Relaxed structures from a DFT study of an adlayer of NH3 on Ni(111)

They can include metastable forms and reference structures, such as a clean host or a free molecule. Learned potentials proposed many of the starting structures, and made any amorphous part.

A slab (H3NNi64, net moment 39.5 μB), relaxed in rev-vdW-DF2 with the first 32 atoms held:
68
Lattice="9.8909 0 0 -4.9455 8.5658 0 0 0 22.5" pbc="T T F"
Ni 0 0 6
Ni 2.473 0 6
Ni 4.946 0 6
Ni 7.418 0 6
Ni -1.236 2.141 6
Ni 1.236 2.141 6
Ni 3.709 2.141 6
Ni 6.182 2.141 6
Ni -2.473 4.283 6
Ni 0 4.283 6
Ni 2.473 4.283 6
Ni 4.946 4.283 6
Ni -3.709 6.424 6
Ni -1.236 6.424 6
Ni 1.236 6.424 6
Ni 3.709 6.424 6
Ni 0 1.428 8.019
Ni 2.473 1.428 8.019
Ni 4.946 1.428 8.019
Ni 7.418 1.428 8.019
Ni -1.236 3.569 8.019
Ni 1.236 3.569 8.019
Ni 3.709 3.569 8.019
Ni 6.182 3.569 8.019
Ni -2.473 5.71 8.019
Ni 0 5.71 8.019
Ni 2.473 5.71 8.019
Ni 4.946 5.71 8.019
Ni -3.709 7.852 8.019
Ni -1.236 7.852 8.019
Ni 1.236 7.852 8.019
Ni 3.709 7.852 8.019
Ni 1.24 0.712 10.025
Ni 3.713 0.712 10.032
Ni 6.186 0.712 10.025
Ni 2.474 2.855 10.027
Ni 4.952 2.855 10.027
Ni -1.233 4.994 10.025
Ni 1.241 4.992 10.027
Ni 3.713 4.994 10.031
Ni 6.186 4.991 10.027
Ni -2.47 7.136 10.032
Ni 0.005 7.135 10.032
Ni 2.479 7.137 10.028
Ni 4.947 7.137 10.027
Ni 8.659 0.728 10.057
Ni -0.01 2.845 10.057
Ni 7.436 2.845 10.058
Ni 1.26 2.136 12.013
Ni 3.712 2.141 12.03
Ni 6.163 2.137 12.011
Ni -2.478 4.301 12.013
Ni 0.01 4.3 12.01
Ni 2.477 4.282 12.029
Ni 4.947 4.282 12.03
Ni -3.707 6.422 12.03
Ni -1.233 6.426 12.03
Ni 1.241 6.422 12.031
Ni 3.712 6.421 12.029
Ni -4.928 8.547 12.011
Ni 2.464 8.549 12.012
Ni -2.466 8.562 12.031
Ni 0 8.562 12.03
Ni -1.233 2.14 12.2
N -1.23 2.136 14.21
H 8.924 1.213 14.569
H 7.729 2.369 14.569
H -0.563 2.826 14.571

A slab (H6N2Ni64, net moment 39.3 μB), relaxed in rev-vdW-DF2 with the first 32 atoms held:
72
Lattice="9.8909 0 0 -4.9455 8.5658 0 0 0 22.5" pbc="T T F"
Ni 0 0 6
Ni 2.473 0 6
Ni 4.946 0 6
Ni 7.418 0 6
Ni -1.236 2.141 6
Ni 1.236 2.141 6
Ni 3.709 2.141 6
Ni 6.182 2.141 6
Ni -2.473 4.283 6
Ni 0 4.283 6
Ni 2.473 4.283 6
Ni 4.946 4.283 6
Ni -3.709 6.424 6
Ni -1.236 6.424 6
Ni 1.236 6.424 6
Ni 3.709 6.424 6
Ni 0 1.428 8.019
Ni 2.473 1.428 8.019
Ni 4.946 1.428 8.019
Ni 7.418 1.428 8.019
Ni -1.236 3.569 8.019
Ni 1.236 3.569 8.019
Ni 3.709 3.569 8.019
Ni 6.182 3.569 8.019
Ni -2.473 5.71 8.019
Ni 0 5.71 8.019
Ni 2.473 5.71 8.019
Ni 4.946 5.71 8.019
Ni -3.709 7.852 8.019
Ni -1.236 7.852 8.019
Ni 1.236 7.852 8.019
Ni 3.709 7.852 8.019
Ni 1.243 0.713 10.022
Ni 3.711 0.712 10.027
Ni 6.186 0.711 10.024
Ni 4.95 2.855 10.019
Ni -1.229 4.995 10.022
Ni 6.185 4.994 10.021
Ni -2.468 7.136 10.032
Ni 0.004 7.133 10.027
Ni 2.479 7.135 10.019
Ni 4.949 7.134 10.021
Ni 8.66 0.725 10.054
Ni -0.008 2.845 10.053
Ni 7.435 2.847 10.055
Ni 2.475 2.869 10.051
Ni 1.254 4.984 10.053
Ni 3.702 4.987 10.051
Ni 1.248 2.122 12.003
Ni 3.725 2.123 12.013
Ni 6.164 2.135 12.01
Ni -2.476 4.303 12.014
Ni -0.01 4.295 12.003
Ni 4.972 4.278 12.009
Ni -3.705 6.423 12.031
Ni -1.233 6.426 12.033
Ni 1.232 6.441 12.014
Ni 3.721 6.442 12.007
Ni -4.926 8.547 12.014
Ni 2.462 8.549 12.008
Ni -2.466 8.561 12.034
Ni -0.001 8.561 12.032
Ni 8.651 2.136 12.185
Ni 2.481 4.284 12.182
N 8.588 2.096 14.201
N 2.556 4.319 14.197
H 7.724 1.637 14.508
H 3.42 4.78 14.502
H -0.503 1.57 14.568
H -1.286 3.05 14.574
H 2.543 3.364 14.57
H 1.756 4.842 14.569

A slab (H6N2Ni64, net moment 39.3 μB), relaxed in rev-vdW-DF2 with the first 32 atoms held:
72
Lattice="9.8909 0 0 -4.9455 8.5658 0 0 0 22.5" pbc="T T F"
Ni 0 0 6
Ni 2.473 0 6
Ni 4.946 0 6
Ni 7.418 0 6
Ni -1.236 2.141 6
Ni 1.236 2.141 6
Ni 3.709 2.141 6
Ni 6.182 2.141 6
Ni -2.473 4.283 6
Ni 0 4.283 6
Ni 2.473 4.283 6
Ni 4.946 4.283 6
Ni -3.709 6.424 6
Ni -1.236 6.424 6
Ni 1.236 6.424 6
Ni 3.709 6.424 6
Ni 0 1.428 8.019
Ni 2.473 1.428 8.019
Ni 4.946 1.428 8.019
Ni 7.418 1.428 8.019
Ni -1.236 3.569 8.019
Ni 1.236 3.569 8.019
Ni 3.709 3.569 8.019
Ni 6.182 3.569 8.019
Ni -2.473 5.71 8.019
Ni 0 5.71 8.019
Ni 2.473 5.71 8.019
Ni 4.946 5.71 8.019
Ni -3.709 7.852 8.019
Ni -1.236 7.852 8.019
Ni 1.236 7.852 8.019
Ni 3.709 7.852 8.019
Ni 1.243 0.713 10.022
Ni 3.711 0.712 10.027
Ni 6.186 0.711 10.024
Ni 4.95 2.855 10.019
Ni -1.229 4.995 10.022
Ni 6.185 4.994 10.021
Ni -2.468 7.136 10.032
Ni 0.004 7.132 10.027
Ni 2.479 7.135 10.019
Ni 4.949 7.134 10.021
Ni 8.66 0.725 10.054
Ni -0.008 2.845 10.053
Ni 7.435 2.846 10.055
Ni 2.475 2.869 10.051
Ni 1.254 4.984 10.053
Ni 3.702 4.987 10.051
Ni 1.248 2.122 12.003
Ni 3.725 2.123 12.013
Ni 6.165 2.135 12.011
Ni -2.476 4.303 12.014
Ni -0.01 4.295 12.003
Ni 4.972 4.278 12.009
Ni -3.705 6.423 12.031
Ni -1.234 6.426 12.033
Ni 1.232 6.44 12.014
Ni 3.721 6.442 12.007
Ni -4.926 8.547 12.014
Ni 2.462 8.549 12.008
Ni -2.466 8.561 12.034
Ni 0 8.561 12.032
Ni 8.651 2.136 12.185
Ni 2.481 4.284 12.182
N 8.59 2.094 14.201
N 2.555 4.32 14.197
H 7.753 1.587 14.508
H 3.399 4.817 14.502
H -0.473 1.615 14.569
H -1.339 3.048 14.573
H 2.583 3.365 14.569
H 1.734 4.809 14.569

A slab (H6N2Ni64, net moment 39.3 μB), relaxed in rev-vdW-DF2 with the first 32 atoms held:
72
Lattice="9.8909 0 0 -4.9455 8.5658 0 0 0 22.5" pbc="T T F"
Ni 0 0 6
Ni 2.473 0 6
Ni 4.946 0 6
Ni 7.418 0 6
Ni -1.236 2.141 6
Ni 1.236 2.141 6
Ni 3.709 2.141 6
Ni 6.182 2.141 6
Ni -2.473 4.283 6
Ni 0 4.283 6
Ni 2.473 4.283 6
Ni 4.946 4.283 6
Ni -3.709 6.424 6
Ni -1.236 6.424 6
Ni 1.236 6.424 6
Ni 3.709 6.424 6
Ni 0 1.428 8.019
Ni 2.473 1.428 8.019
Ni 4.946 1.428 8.019
Ni 7.418 1.428 8.019
Ni -1.236 3.569 8.019
Ni 1.236 3.569 8.019
Ni 3.709 3.569 8.019
Ni 6.182 3.569 8.019
Ni -2.473 5.71 8.019
Ni 0 5.71 8.019
Ni 2.473 5.71 8.019
Ni 4.946 5.71 8.019
Ni -3.709 7.852 8.019
Ni -1.236 7.852 8.019
Ni 1.236 7.852 8.019
Ni 3.709 7.852 8.019
Ni 6.197 0.706 10.05
Ni 8.649 0.706 10.049
Ni 0.005 2.848 10.022
Ni 4.95 2.848 10.022
Ni 2.477 2.852 10.025
Ni 7.423 2.852 10.024
Ni -1.233 4.994 10.026
Ni 1.243 4.995 10.028
Ni 3.712 4.995 10.027
Ni 6.188 4.994 10.027
Ni 0.005 7.136 10.02
Ni 4.95 7.136 10.02
Ni 1.252 0.706 10.051
Ni 3.703 0.706 10.05
Ni -2.468 7.15 10.054
Ni 2.478 7.151 10.057
Ni -1.226 2.16 12.01
Ni 1.233 2.159 12.014
Ni 3.719 2.158 12.014
Ni 6.178 2.161 12.011
Ni -2.469 4.283 12.03
Ni 0.005 4.279 12.032
Ni 2.477 4.283 12.032
Ni 4.949 4.279 12.032
Ni -1.221 6.402 12.012
Ni 1.231 6.405 12.016
Ni 3.724 6.404 12.015
Ni 6.176 6.404 12.013
Ni -4.942 8.558 11.997
Ni 0.003 8.558 11.997
Ni 7.422 0 12.183
Ni -2.47 8.563 12.185
N 7.428 0.026 14.2
N -2.462 8.536 14.201
H 6.571 0.471 14.543
H 8.233 0.563 14.539
H -1.655 8.001 14.539
H -3.317 8.088 14.546
H 2.535 0.927 14.568
H 2.535 7.635 14.566

A slab (H6N2Ni64, net moment 39.3 μB), relaxed in rev-vdW-DF2 with the first 32 atoms held:
72
Lattice="9.8909 0 0 -4.9455 8.5658 0 0 0 22.5" pbc="T T F"
Ni 0 0 6
Ni 2.473 0 6
Ni 4.946 0 6
Ni 7.418 0 6
Ni -1.236 2.141 6
Ni 1.236 2.141 6
Ni 3.709 2.141 6
Ni 6.182 2.141 6
Ni -2.473 4.283 6
Ni 0 4.283 6
Ni 2.473 4.283 6
Ni 4.946 4.283 6
Ni -3.709 6.424 6
Ni -1.236 6.424 6
Ni 1.236 6.424 6
Ni 3.709 6.424 6
Ni 0 1.428 8.019
Ni 2.473 1.428 8.019
Ni 4.946 1.428 8.019
Ni 7.418 1.428 8.019
Ni -1.236 3.569 8.019
Ni 1.236 3.569 8.019
Ni 3.709 3.569 8.019
Ni 6.182 3.569 8.019
Ni -2.473 5.71 8.019
Ni 0 5.71 8.019
Ni 2.473 5.71 8.019
Ni 4.946 5.71 8.019
Ni -3.709 7.852 8.019
Ni -1.236 7.852 8.019
Ni 1.236 7.852 8.019
Ni 3.709 7.852 8.019
Ni 1.24 0.723 10.048
Ni 3.714 0.71 10.018
Ni 6.187 0.709 10.026
Ni 8.66 0.711 10.023
Ni 0.015 2.845 10.049
Ni 4.95 2.854 10.025
Ni 7.427 2.854 10.021
Ni -1.232 5.006 10.048
Ni 1.241 4.993 10.018
Ni 3.715 4.992 10.026
Ni 6.187 4.994 10.023
Ni -2.458 7.128 10.049
Ni 2.477 7.137 10.025
Ni 4.955 7.137 10.021
Ni 2.464 2.845 10.054
Ni -0.009 7.128 10.054
Ni 2.483 0.002 11.993
Ni 4.96 0.014 12.012
Ni 3.737 2.138 12.01
Ni 6.188 2.139 12.03
Ni 8.638 2.135 12.011
Ni 0.01 4.285 11.993
Ni 2.487 4.297 12.012
Ni 4.949 4.279 12.029
Ni 7.409 4.265 12.008
Ni 1.264 6.421 12.01
Ni 3.716 6.422 12.03
Ni 6.165 6.418 12.011
Ni 4.936 8.548 12.009
Ni 2.476 8.562 12.029
Ni 1.24 2.139 12.185
Ni -1.233 6.422 12.184
N 1.241 2.135 14.203
N -1.232 6.415 14.202
H 0.917 1.229 14.556
H 2.188 2.316 14.551
H 0.613 2.864 14.553
H -1.534 5.501 14.554
H -0.289 6.618 14.551
H -1.878 7.129 14.553

A slab (H9N3Ni64, net moment 39.1 μB), relaxed in rev-vdW-DF2 with the first 32 atoms held:
76
Lattice="9.8909 0 0 -4.9455 8.5658 0 0 0 22.5" pbc="T T F"
Ni 0 0 6
Ni 2.473 0 6
Ni 4.946 0 6
Ni 7.418 0 6
Ni -1.236 2.141 6
Ni 1.236 2.141 6
Ni 3.709 2.141 6
Ni 6.182 2.141 6
Ni -2.473 4.283 6
Ni 0 4.283 6
Ni 2.473 4.283 6
Ni 4.946 4.283 6
Ni -3.709 6.424 6
Ni -1.236 6.424 6
Ni 1.236 6.424 6
Ni 3.709 6.424 6
Ni 0 1.428 8.019
Ni 2.473 1.428 8.019
Ni 4.946 1.428 8.019
Ni 7.418 1.428 8.019
Ni -1.236 3.569 8.019
Ni 1.236 3.569 8.019
Ni 3.709 3.569 8.019
Ni 6.182 3.569 8.019
Ni -2.473 5.71 8.019
Ni 0 5.71 8.019
Ni 2.473 5.71 8.019
Ni 4.946 5.71 8.019
Ni -3.709 7.852 8.019
Ni -1.236 7.852 8.019
Ni 1.236 7.852 8.019
Ni 3.709 7.852 8.019
Ni 1.241 0.712 10.015
Ni 3.712 0.71 10.017
Ni 6.188 0.71 10.017
Ni 8.661 0.723 10.05
Ni 2.475 2.867 10.049
Ni 4.952 2.854 10.017
Ni 6.188 4.994 10.015
Ni -0.006 7.125 10.049
Ni 2.477 7.134 10.015
Ni 4.951 7.135 10.014
Ni -0.009 2.847 10.05
Ni 7.438 2.847 10.05
Ni -1.228 5.009 10.051
Ni 1.254 4.983 10.052
Ni 3.704 4.988 10.05
Ni -2.458 7.129 10.051
Ni 2.47 0.021 12.007
Ni 4.955 0.015 12.009
Ni 1.246 2.124 12.005
Ni 3.728 2.124 12.011
Ni 6.167 2.135 12.012
Ni 0.004 4.28 12.002
Ni 4.974 4.274 12.008
Ni 7.407 4.285 12.005
Ni 1.252 6.434 12.006
Ni 3.72 6.444 12.01
Ni 6.162 6.417 12.011
Ni -4.924 8.545 12.012
Ni 2.462 8.547 12.005
Ni 8.653 2.13 12.174
Ni 2.487 4.28 12.175
Ni -1.236 6.431 12.175
N 8.584 2 14.195
N 2.644 4.273 14.194
N -1.312 6.562 14.195
H 8.608 1.009 14.463
H 7.711 2.416 14.534
H 2.705 3.306 14.532
H 3.499 4.774 14.462
H -0.467 7.029 14.542
H -2.133 7.12 14.457
H -0.506 2.479 14.618
H 1.837 4.739 14.62
H -1.394 5.632 14.616

A slab (H9N3Ni64, net moment 39.1 μB), relaxed in rev-vdW-DF2 with the first 32 atoms held:
76
Lattice="9.8909 0 0 -4.9455 8.5658 0 0 0 22.5" pbc="T T F"
Ni 0 0 6
Ni 2.473 0 6
Ni 4.946 0 6
Ni 7.418 0 6
Ni -1.236 2.141 6
Ni 1.236 2.141 6
Ni 3.709 2.141 6
Ni 6.182 2.141 6
Ni -2.473 4.283 6
Ni 0 4.283 6
Ni 2.473 4.283 6
Ni 4.946 4.283 6
Ni -3.709 6.424 6
Ni -1.236 6.424 6
Ni 1.236 6.424 6
Ni 3.709 6.424 6
Ni 0 1.428 8.019
Ni 2.473 1.428 8.019
Ni 4.946 1.428 8.019
Ni 7.418 1.428 8.019
Ni -1.236 3.569 8.019
Ni 1.236 3.569 8.019
Ni 3.709 3.569 8.019
Ni 6.182 3.569 8.019
Ni -2.473 5.71 8.019
Ni 0 5.71 8.019
Ni 2.473 5.71 8.019
Ni 4.946 5.71 8.019
Ni -3.709 7.852 8.019
Ni -1.236 7.852 8.019
Ni 1.236 7.852 8.019
Ni 3.709 7.852 8.019
Ni 1.241 0.712 10.015
Ni 3.712 0.71 10.017
Ni 6.188 0.709 10.017
Ni 8.661 0.723 10.05
Ni 2.475 2.867 10.049
Ni 4.952 2.854 10.017
Ni 6.188 4.994 10.015
Ni -0.006 7.125 10.05
Ni 2.477 7.134 10.015
Ni 4.951 7.135 10.014
Ni -0.009 2.847 10.05
Ni 7.438 2.847 10.05
Ni -1.228 5.009 10.051
Ni 1.254 4.983 10.052
Ni 3.704 4.988 10.05
Ni -2.458 7.129 10.05
Ni 2.469 0.021 12.007
Ni 4.955 0.015 12.01
Ni 1.246 2.124 12.005
Ni 3.728 2.124 12.011
Ni 6.167 2.134 12.012
Ni 0.004 4.28 12.002
Ni 4.973 4.274 12.008
Ni 7.407 4.285 12.006
Ni 1.252 6.434 12.007
Ni 3.72 6.444 12.01
Ni 6.162 6.417 12.011
Ni -4.924 8.545 12.012
Ni 2.462 8.547 12.006
Ni 8.653 2.13 12.174
Ni 2.487 4.28 12.175
Ni -1.237 6.431 12.175
N 8.588 2 14.195
N 2.644 4.271 14.194
N -1.315 6.563 14.195
H 8.705 1.018 14.468
H 7.676 2.333 14.528
H 2.732 3.305 14.529
H 3.484 4.795 14.465
H -0.442 6.967 14.55
H -2.095 7.178 14.453
H -0.555 2.556 14.62
H 1.824 4.712 14.621
H -1.468 5.64 14.613

A slab (H9N3Ni64, net moment 39.3 μB), relaxed in rev-vdW-DF2 with the first 32 atoms held:
76
Lattice="9.8909 0 0 -4.9455 8.5658 0 0 0 22.5" pbc="T T F"
Ni 0 0 6
Ni 2.473 0 6
Ni 4.946 0 6
Ni 7.418 0 6
Ni -1.236 2.141 6
Ni 1.236 2.141 6
Ni 3.709 2.141 6
Ni 6.182 2.141 6
Ni -2.473 4.283 6
Ni 0 4.283 6
Ni 2.473 4.283 6
Ni 4.946 4.283 6
Ni -3.709 6.424 6
Ni -1.236 6.424 6
Ni 1.236 6.424 6
Ni 3.709 6.424 6
Ni 0 1.428 8.019
Ni 2.473 1.428 8.019
Ni 4.946 1.428 8.019
Ni 7.418 1.428 8.019
Ni -1.236 3.569 8.019
Ni 1.236 3.569 8.019
Ni 3.709 3.569 8.019
Ni 6.182 3.569 8.019
Ni -2.473 5.71 8.019
Ni 0 5.71 8.019
Ni 2.473 5.71 8.019
Ni 4.946 5.71 8.019
Ni -3.709 7.852 8.019
Ni -1.236 7.852 8.019
Ni 1.236 7.852 8.019
Ni 3.709 7.852 8.019
Ni 1.251 0.707 10.048
Ni 3.705 0.706 10.047
Ni 6.2 0.706 10.044
Ni 8.647 0.706 10.043
Ni 0.004 2.849 10.016
Ni 4.952 2.849 10.015
Ni 2.478 2.853 10.025
Ni 7.423 2.865 10.048
Ni -1.244 4.987 10.049
Ni 1.242 4.995 10.021
Ni 3.714 4.995 10.021
Ni 0.005 7.134 10.016
Ni 4.95 7.134 10.015
Ni 6.2 4.988 10.05
Ni 2.478 7.148 10.052
Ni -2.468 7.15 10.052
Ni -1.212 2.14 12
Ni 6.166 2.14 11.998
Ni 1.235 2.16 12.014
Ni 3.719 2.159 12.011
Ni 0.026 4.276 12.016
Ni 2.477 4.284 12.034
Ni 4.929 4.276 12.016
Ni -1.215 6.423 12.003
Ni 1.23 6.403 12.012
Ni 3.725 6.401 12.013
Ni 6.169 6.427 12.003
Ni -4.941 8.557 11.998
Ni 0.005 8.556 11.998
Ni 2.477 0.007 12.174
Ni -2.469 4.282 12.171
Ni 2.477 8.559 12.171
N 2.489 0.09 14.199
N 7.412 4.264 14.195
N 2.488 8.485 14.194
H 2.546 1.071 14.495
H 6.724 3.58 14.527
H -1.547 4.017 14.545
H -2.74 5.191 14.547
H 2.545 7.507 14.499
H 6.57 0.336 14.558
H 8.242 0.435 14.557
H -1.644 8.146 14.562
H -3.318 8.241 14.568

A slab (H9N3Ni64, net moment 39.3 μB), relaxed in rev-vdW-DF2 with the first 32 atoms held:
76
Lattice="9.8909 0 0 -4.9455 8.5658 0 0 0 22.5" pbc="T T F"
Ni 0 0 6
Ni 2.473 0 6
Ni 4.946 0 6
Ni 7.418 0 6
Ni -1.236 2.141 6
Ni 1.236 2.141 6
Ni 3.709 2.141 6
Ni 6.182 2.141 6
Ni -2.473 4.283 6
Ni 0 4.283 6
Ni 2.473 4.283 6
Ni 4.946 4.283 6
Ni -3.709 6.424 6
Ni -1.236 6.424 6
Ni 1.236 6.424 6
Ni 3.709 6.424 6
Ni 0 1.428 8.019
Ni 2.473 1.428 8.019
Ni 4.946 1.428 8.019
Ni 7.418 1.428 8.019
Ni -1.236 3.569 8.019
Ni 1.236 3.569 8.019
Ni 3.709 3.569 8.019
Ni 6.182 3.569 8.019
Ni -2.473 5.71 8.019
Ni 0 5.71 8.019
Ni 2.473 5.71 8.019
Ni 4.946 5.71 8.019
Ni -3.709 7.852 8.019
Ni -1.236 7.852 8.019
Ni 1.236 7.852 8.019
Ni 3.709 7.852 8.019
Ni 1.24 0.707 10.016
Ni 3.714 0.711 10.025
Ni 6.189 0.708 10.016
Ni 8.66 0.724 10.049
Ni -0.008 2.846 10.049
Ni 7.436 2.847 10.05
Ni 2.479 2.854 10.021
Ni 4.95 2.853 10.021
Ni 1.242 4.992 10.016
Ni 6.186 4.993 10.015
Ni -2.458 7.131 10.048
Ni -0.004 7.13 10.047
Ni 2.491 7.13 10.044
Ni 4.938 7.131 10.044
Ni -1.231 5.008 10.051
Ni 3.714 5.006 10.052
Ni 2.471 0.018 12.013
Ni 4.955 0.017 12.011
Ni 1.262 2.134 12.016
Ni 3.714 2.142 12.034
Ni 6.165 2.134 12.016
Ni 0.022 4.282 12.002
Ni 2.467 4.261 12.013
Ni 4.962 4.259 12.013
Ni 7.405 4.286 12.001
Ni -3.705 6.416 11.998
Ni 1.242 6.415 11.998
Ni -4.922 8.564 12.001
Ni 2.457 8.565 11.999
Ni -1.233 2.142 12.17
Ni -1.232 6.431 12.174
Ni 3.714 6.417 12.171
N 8.644 2.148 14.194
N 3.729 6.333 14.195
N -1.221 6.503 14.198
H 8.262 1.262 14.541
H 8.048 2.913 14.527
H 3.801 5.353 14.493
H -1.182 7.482 14.502
H -0.293 2.273 14.55
H -0.402 6.003 14.557
H -2.076 6.07 14.564
H 2.86 6.734 14.563
H 4.532 6.856 14.56

A slab (H12N4Ni64, net moment 39.3 μB), relaxed in rev-vdW-DF2 with the first 32 atoms held:
80
Lattice="9.8909 0 0 -4.9455 8.5658 0 0 0 22.5" pbc="T T F"
Ni 0 0 6
Ni 2.473 0 6
Ni 4.946 0 6
Ni 7.418 0 6
Ni -1.236 2.141 6
Ni 1.236 2.141 6
Ni 3.709 2.141 6
Ni 6.182 2.141 6
Ni -2.473 4.283 6
Ni 0 4.283 6
Ni 2.473 4.283 6
Ni 4.946 4.283 6
Ni -3.709 6.424 6
Ni -1.236 6.424 6
Ni 1.236 6.424 6
Ni 3.709 6.424 6
Ni 0 1.428 8.019
Ni 2.473 1.428 8.019
Ni 4.946 1.428 8.019
Ni 7.418 1.428 8.019
Ni -1.236 3.569 8.019
Ni 1.236 3.569 8.019
Ni 3.709 3.569 8.019
Ni 6.182 3.569 8.019
Ni -2.473 5.71 8.019
Ni 0 5.71 8.019
Ni 2.473 5.71 8.019
Ni 4.946 5.71 8.019
Ni -3.709 7.852 8.019
Ni -1.236 7.852 8.019
Ni 1.236 7.852 8.019
Ni 3.709 7.852 8.019
Ni 1.252 0.707 10.042
Ni 3.702 0.706 10.041
Ni 6.198 0.707 10.042
Ni 8.647 0.706 10.042
Ni 0.005 2.85 10.011
Ni 4.95 2.85 10.011
Ni 2.478 2.865 10.047
Ni 7.424 2.865 10.048
Ni -1.241 4.99 10.041
Ni 1.255 4.989 10.043
Ni 3.705 4.99 10.041
Ni 6.201 4.989 10.043
Ni -2.468 7.148 10.047
Ni 0.006 7.133 10.011
Ni 2.478 7.148 10.048
Ni 4.951 7.133 10.011
Ni -1.213 2.137 12
Ni 1.223 2.143 12.001
Ni 3.732 2.136 12
Ni 6.169 2.144 12.001
Ni 0.008 4.273 11.999
Ni 4.954 4.273 12
Ni -1.213 6.424 12
Ni 1.224 6.422 12.001
Ni 3.732 6.424 12.001
Ni 6.169 6.422 12.001
Ni 0.003 8.556 11.999
Ni 4.948 8.556 12
Ni 2.474 0.001 12.165
Ni 7.42 0.001 12.165
Ni -2.465 4.284 12.165
Ni 2.481 4.284 12.165
N 7.369 -0.001 14.198
N -2.402 4.28 14.197
N 2.542 4.274 14.197
N -2.519 8.561 14.198
H 2.018 0.875 14.531
H 6.94 0.871 14.528
H -1.831 3.488 14.514
H 3.144 3.503 14.51
H -1.97 5.151 14.527
H 2.939 5.159 14.533
H -3.106 7.782 14.517
H 1.854 7.774 14.519
H 1.596 4.153 14.576
H 6.54 4.199 14.577
H -1.569 8.457 14.571
H 3.375 8.484 14.573

A slab (H12N4Ni64, net moment 39.4 μB), relaxed in rev-vdW-DF2 with the first 32 atoms held:
80
Lattice="9.8909 0 0 -4.9455 8.5658 0 0 0 22.5" pbc="T T F"
Ni 0 0 6
Ni 2.473 0 6
Ni 4.946 0 6
Ni 7.418 0 6
Ni -1.236 2.141 6
Ni 1.236 2.141 6
Ni 3.709 2.141 6
Ni 6.182 2.141 6
Ni -2.473 4.283 6
Ni 0 4.283 6
Ni 2.473 4.283 6
Ni 4.946 4.283 6
Ni -3.709 6.424 6
Ni -1.236 6.424 6
Ni 1.236 6.424 6
Ni 3.709 6.424 6
Ni 0 1.428 8.019
Ni 2.473 1.428 8.019
Ni 4.946 1.428 8.019
Ni 7.418 1.428 8.019
Ni -1.236 3.569 8.019
Ni 1.236 3.569 8.019
Ni 3.709 3.569 8.019
Ni 6.182 3.569 8.019
Ni -2.473 5.71 8.019
Ni 0 5.71 8.019
Ni 2.473 5.71 8.019
Ni 4.946 5.71 8.019
Ni -3.709 7.852 8.019
Ni -1.236 7.852 8.019
Ni 1.236 7.852 8.019
Ni 3.709 7.852 8.019
Ni 1.242 0.711 10.015
Ni 3.715 0.72 10.043
Ni 6.187 0.711 10.015
Ni 8.66 0.72 10.043
Ni -0.002 2.847 10.043
Ni 2.487 2.847 10.043
Ni 4.943 2.847 10.043
Ni 7.433 2.847 10.043
Ni -1.231 4.993 10.015
Ni 1.242 5.003 10.043
Ni 3.715 4.993 10.015
Ni 6.187 5.003 10.043
Ni -2.475 7.13 10.043
Ni 0.014 7.13 10.043
Ni 2.47 7.13 10.043
Ni 4.96 7.13 10.043
Ni 0.008 -0.001 12
Ni 4.954 -0.001 12
Ni 1.243 2.135 12
Ni 6.188 2.135 12
Ni -2.465 4.282 12
Ni 0.001 4.281 12
Ni 2.481 4.282 12
Ni 4.947 4.281 12
Ni -1.23 6.418 12
Ni 3.715 6.418 12
Ni -2.471 8.564 12
Ni 2.474 8.564 12
Ni -1.231 2.138 12.17
Ni 3.715 2.138 12.17
Ni -3.704 6.421 12.17
Ni 1.242 6.421 12.17
N -1.222 2.133 14.201
N 3.723 2.134 14.2
N -3.696 6.418 14.201
N 1.25 6.418 14.2
H 3.157 1.349 14.542
H 8.074 1.371 14.544
H -0.262 1.997 14.537
H 4.687 2.034 14.539
H -1.581 3.031 14.543
H 3.328 3.017 14.543
H 0.775 5.575 14.542
H 5.57 5.681 14.544
H -2.742 6.246 14.538
H 2.22 6.425 14.537
H -4.021 7.33 14.542
H 0.761 7.252 14.544

A slab (H12N4Ni64, net moment 39.3 μB), relaxed in rev-vdW-DF2 with the first 32 atoms held:
80
Lattice="9.8909 0 0 -4.9455 8.5658 0 0 0 22.5" pbc="T T F"
Ni 0 0 6
Ni 2.473 0 6
Ni 4.946 0 6
Ni 7.418 0 6
Ni -1.236 2.141 6
Ni 1.236 2.141 6
Ni 3.709 2.141 6
Ni 6.182 2.141 6
Ni -2.473 4.283 6
Ni 0 4.283 6
Ni 2.473 4.283 6
Ni 4.946 4.283 6
Ni -3.709 6.424 6
Ni -1.236 6.424 6
Ni 1.236 6.424 6
Ni 3.709 6.424 6
Ni 0 1.428 8.019
Ni 2.473 1.428 8.019
Ni 4.946 1.428 8.019
Ni 7.418 1.428 8.019
Ni -1.236 3.569 8.019
Ni 1.236 3.569 8.019
Ni 3.709 3.569 8.019
Ni 6.182 3.569 8.019
Ni -2.473 5.71 8.019
Ni 0 5.71 8.019
Ni 2.473 5.71 8.019
Ni 4.946 5.71 8.019
Ni -3.709 7.852 8.019
Ni -1.236 7.852 8.019
Ni 1.236 7.852 8.019
Ni 3.709 7.852 8.019
Ni 1.242 0.708 10.011
Ni 3.714 0.723 10.047
Ni 6.188 0.708 10.011
Ni 8.66 0.724 10.048
Ni -0.007 2.847 10.041
Ni 2.489 2.849 10.042
Ni 4.938 2.847 10.042
Ni 7.434 2.849 10.041
Ni -1.231 5.006 10.047
Ni 1.242 4.991 10.011
Ni 3.715 5.006 10.048
Ni 6.186 4.991 10.011
Ni -2.454 7.13 10.043
Ni -0.004 7.131 10.041
Ni 2.492 7.131 10.043
Ni 4.941 7.132 10.041
Ni 0.023 0.001 12.001
Ni 4.969 -0.001 12
Ni 1.239 2.131 11.999
Ni 6.184 2.131 12
Ni 0.024 4.278 11.999
Ni 2.46 4.285 12.002
Ni 4.968 4.277 12.002
Ni 7.405 4.286 12
Ni -3.701 6.414 11.999
Ni 1.245 6.414 12
Ni -2.486 8.563 12
Ni 2.46 8.564 12.002
Ni -1.235 2.142 12.165
Ni 3.711 2.141 12.165
Ni -1.228 6.425 12.165
Ni 3.717 6.425 12.165
N 3.658 2.124 14.198
N 8.607 2.162 14.197
N -1.169 6.416 14.197
N 3.784 6.428 14.198
H 3.085 1.332 14.511
H 8.197 1.286 14.54
H 8.019 2.945 14.507
H 3.231 2.994 14.536
H -0.636 5.598 14.515
H 4.269 5.583 14.522
H -0.699 7.265 14.528
H 4.309 7.251 14.515
H 4.609 2.035 14.574
H -0.335 2.27 14.571
H -2.122 6.377 14.575
H 2.833 6.453 14.581
